Relaxed structures: Zr10AlSnSb4

One point defect at a time was put into Zr10AlSnSb4: Zr vacancy (6-fold site); Zr-on-Sb antisite; Sb interstitial. The perfect cell has 32 atoms. Its lattice was held, and the atoms relaxed.

Zr10AlSnSb4 (C2), relaxed in r2SCAN:
{"group": "C2", "cell": {"a": 12.512, "b": 11.188, "c": 5.603, "beta": 116.6}, "sites": [["Al", "2a", 0, 0.0001, 0], ["Sb", "4c", 0.163, 0.6629, 0.4131], ["Sb", "4c", 0.163, 0.3371, 0.9131], ["Sn", "2b", 0, 0, 0.5], ["Zr", "2a", 0, 0.5001, 0], ["Zr", "2b", 0, 0.4999, 0.5], ["Zr", "4c", 0.0772, 0.7821, 0.8345], ["Zr", "4c", 0.0772, 0.2179, 0.3201], ["Zr", "4c", 0.2178, 0.9227, 0.4602], ["Zr", "4c", 0.2178, 0.0773, 0.9747]]}

Zr10AlSnSb4 (C2), relaxed in PBEsol:
{"group": "C2", "cell": {"a": 12.388, "b": 11.09, "c": 5.52, "beta": 116.46}, "sites": [["Al", "2a", 0, 0.9999, 0], ["Sb", "4c", 0.1635, 0.3366, 0.9133], ["Sb", "4c", 0.1635, 0.6634, 0.4133], ["Sn", "2b", 0, 0.0001, 0.5], ["Zr", "2a", 0, 0.4999, 0], ["Zr", "2b", 0, 0.5001, 0.5], ["Zr", "4c", 0.0771, 0.7816, 0.8338], ["Zr", "4c", 0.0771, 0.2184, 0.3203], ["Zr", "4c", 0.2183, 0.9229, 0.4619], ["Zr", "4c", 0.2183, 0.0772, 0.9755]]}

A neutral Zr vacancy (6-fold site) in Zr10AlSnSb4 (C2), 32-atom cell, relaxed in r2SCAN:
{"group": "C2", "cell": {"a": 12.512, "b": 11.188, "c": 11.206, "beta": 116.6}, "sites": [["Al", "4c", 0.0006, 0.0001, 0.7503], ["Sb", "4c", 0.1572, 0.6585, 0.4646], ["Sb", "4c", 0.1586, 0.3399, 0.6937], ["Sb", "4c", 0.1598, 0.3403, 0.2084], ["Sb", "4c", 0.1609, 0.6613, 0.9518], ["Sn", "2a", 0, 0.9986, 0], ["Sn", "2b", 0, 0.001, 0.5], ["Zr", "2a", 0, 0.501, 0], ["Zr", "4c", 0.0011, 0.4999, 0.7383], ["Zr", "4c", 0.0786, 0.218, 0.9107], ["Zr", "4c", 0.0793, 0.7816, 0.1689], ["Zr", "4c", 0.08, 0.7853, 0.6692], ["Zr", "4c", 0.0807, 0.215, 0.4108], ["Zr", "4c", 0.2149, 0.9203, 0.4805], ["Zr", "4c", 0.2152, 0.0793, 0.2345], ["Zr", "4c", 0.218, 0.0789, 0.7377], ["Zr", "4c", 0.2189, 0.9215, 0.9807]]}

A neutral Zr vacancy (6-fold site) in Zr10AlSnSb4 (C2), 32-atom cell, relaxed in PBEsol:
{"group": "C2", "cell": {"a": 12.388, "b": 11.09, "c": 11.04, "beta": 116.46}, "sites": [["Al", "4c", 0.0006, 0.0001, 0.2504], ["Sb", "4c", 0.1571, 0.6582, 0.9647], ["Sb", "4c", 0.1582, 0.3398, 0.1934], ["Sb", "4c", 0.1605, 0.3396, 0.7084], ["Sb", "4c", 0.1615, 0.6623, 0.4526], ["Sn", "2a", 0, 0.0009, 0], ["Sn", "2b", 0, 0.9987, 0.5], ["Zr", "2b", 0, 0.5011, 0.5], ["Zr", "4c", 0.0011, 0.4999, 0.24], ["Zr", "4c", 0.0783, 0.2186, 0.4105], ["Zr", "4c", 0.0796, 0.7812, 0.6689], ["Zr", "4c", 0.0798, 0.7849, 0.1692], ["Zr", "4c", 0.0811, 0.2151, 0.9109], ["Zr", "4c", 0.2153, 0.9199, 0.981], ["Zr", "4c", 0.2157, 0.0791, 0.7343], ["Zr", "4c", 0.2186, 0.0789, 0.2374], ["Zr", "4c", 0.2195, 0.922, 0.4815]]}

A neutral Zr-on-Sb antisite in Zr10AlSnSb4 (C2), 32-atom cell, relaxed in r2SCAN:
32
Lattice="-5.5938 -5.5938 2.8014 -5.5938 5.5938 -2.8014 0 0 -11.2057" pbc="T T T"
Zr -6.475 3.146 -12.662
Sn -5.595 5.57 -11.216
Zr -8.732 -0.874 -9.86
Sb -3.78 -1.836 -9.812
Zr -2.444 0.851 -9.838
Sb -7.43 1.833 -9.802
Zr -4.718 3.135 -9.77
Zr -5.529 0.07 -8.4
Zr -4.729 -3.184 -7.06
Zr -2.499 -0.838 -6.979
Zr -8.768 0.85 -6.979
Zr -3.675 1.917 -6.956
Zr -6.43 3.097 -7.021
Sb -7.384 -1.81 -6.935
Al -0.015 -0.012 -5.604
Zr -5.507 0.084 -5.6
Zr -8.755 -0.841 -4.253
Zr -6.416 -3.159 -4.185
Sb -3.751 -1.845 -4.202
Zr -2.461 0.841 -4.214
Sb -7.446 1.822 -4.202
Zr -4.777 3.142 -4.152
Zr -5.599 -0.011 -2.793
Sb -7.474 -1.859 -1.509
Zr -4.75 -3.139 -1.431
Zr -2.443 -0.87 -1.357
Sb -3.787 1.811 -1.391
Zr -8.746 0.861 -1.344
Sn -5.596 -5.59 0.01
Zr -5.628 -0.026 -0.018
Al -0.002 0.001 0.001
Zr -6.473 -3.137 1.45

A neutral Zr-on-Sb antisite in Zr10AlSnSb4 (C2), 32-atom cell, relaxed in PBEsol:
32
Lattice="-5.5452 -5.5452 2.76 -5.5452 5.5452 -2.76 0 0 -11.0401" pbc="T T T"
Zr -6.413 3.116 -12.469
Sn -5.549 5.529 -11.047
Sb -3.74 -1.825 -9.667
Zr -8.651 -0.862 -9.704
Zr -2.431 0.843 -9.701
Sb -7.369 1.825 -9.657
Zr -4.678 3.1 -9.641
Al -5.544 -5.541 -8.28
Zr -5.489 0.061 -8.28
Zr -4.688 -3.144 -6.949
Zr -2.483 -0.829 -6.88
Zr -8.679 0.844 -6.875
Zr -3.642 1.902 -6.87
Zr -6.373 3.062 -6.915
Sb -7.329 -1.802 -6.84
Al -0.017 -0.017 -5.521
Zr -5.471 0.072 -5.515
Zr -8.676 -0.833 -4.185
Zr -6.366 -3.132 -4.114
Sb -3.716 -1.833 -4.141
Zr -2.447 0.838 -4.147
Sb -7.385 1.81 -4.137
Zr -4.732 3.107 -4.088
Sn -0.001 0 -2.753
Zr -5.551 -0.01 -2.749
Sb -7.409 -1.843 -1.465
Zr -4.71 -3.11 -1.411
Sb -3.744 1.804 -1.374
Zr -2.425 -0.86 -1.34
Zr -8.667 0.853 -1.33
Zr -5.571 -0.02 -0.016
Zr -6.412 -3.105 1.421

A neutral Sb interstitial in Zr10AlSnSb4 (C2), 32-atom cell, relaxed in r2SCAN:
33
Lattice="-5.5938 -5.5938 2.8014 -5.5938 5.5938 -2.8014 0 0 -11.2057" pbc="T T T"
Sb -6.543 1.083 -11.36
Sn -5.574 5.478 -11.248
Zr -8.64 -0.738 -10.007
Zr -2.384 0.828 -9.912
Zr -4.805 3.029 -9.838
Sb -3.554 -1.983 -9.087
Sb -7.704 2.033 -9.04
Zr -5.633 0.011 -8.653
Al -5.615 5.489 -8.458
Sb -7.46 -1.821 -7.083
Sb -3.808 1.794 -7.091
Zr -4.863 -3.148 -6.902
Zr -6.408 3.156 -6.877
Zr -2.462 -0.781 -6.847
Zr -8.805 0.776 -6.839
Zr -5.597 -0.04 -5.68
Zr -6.469 -3.222 -4.251
Zr -8.758 -0.897 -4.301
Zr -2.462 0.862 -4.315
Sb -7.347 1.789 -4.291
Zr -4.681 3.232 -4.263
Sb -3.824 -1.794 -4.247
Zr -5.542 0.053 -2.803
Zr -6.517 3.355 -1.801
Zr -4.645 -3.275 -1.708
Zr -8.837 0.979 -1.727
Sb -7.334 -1.856 -1.558
Zr -2.279 -0.872 -1.59
Sb -3.645 1.869 -1.518
Sn -5.588 -5.522 -0.136
Zr -4.684 -0.89 -0.086
Zr -6.359 -3.088 1.338
Al -5.485 -5.47 2.691

A neutral Sb interstitial in Zr10AlSnSb4 (C2), 32-atom cell, relaxed in PBEsol:
33
Lattice="-5.5452 -5.5452 2.76 -5.5452 5.5452 -2.76 0 0 -11.0401" pbc="T T T"
Sb -6.466 1.056 -11.2
Sn -5.527 5.436 -11.084
Zr -8.566 -0.732 -9.847
Zr -2.377 0.826 -9.755
Zr -4.764 3.003 -9.693
Sb -3.5 -1.991 -8.949
Sb -7.635 2.018 -8.921
Zr -5.571 0.001 -8.534
Al -5.567 5.439 -8.331
Sb -7.407 -1.802 -6.991
Sb -3.776 1.784 -6.992
Zr -4.828 -3.115 -6.795
Zr -6.354 3.129 -6.769
Zr -2.436 -0.766 -6.747
Zr -8.732 0.774 -6.735
Zr -5.551 -0.04 -5.597
Zr -6.417 -3.186 -4.187
Sb -3.779 -1.785 -4.187
Zr -8.675 -0.892 -4.233
Zr -2.448 0.863 -4.249
Sb -7.291 1.78 -4.225
Zr -4.641 3.201 -4.2
Zr -5.491 0.048 -2.766
Zr -6.447 3.322 -1.774
Zr -4.612 -3.241 -1.687
Zr -8.754 0.952 -1.7
Zr -2.271 -0.856 -1.566
Sb -7.281 -1.833 -1.527
Sb -3.622 1.868 -1.495
Sn -5.545 -5.468 -0.13
Zr -4.623 -0.914 -0.094
Zr -6.311 -3.051 1.325
Al -5.445 -5.414 2.655
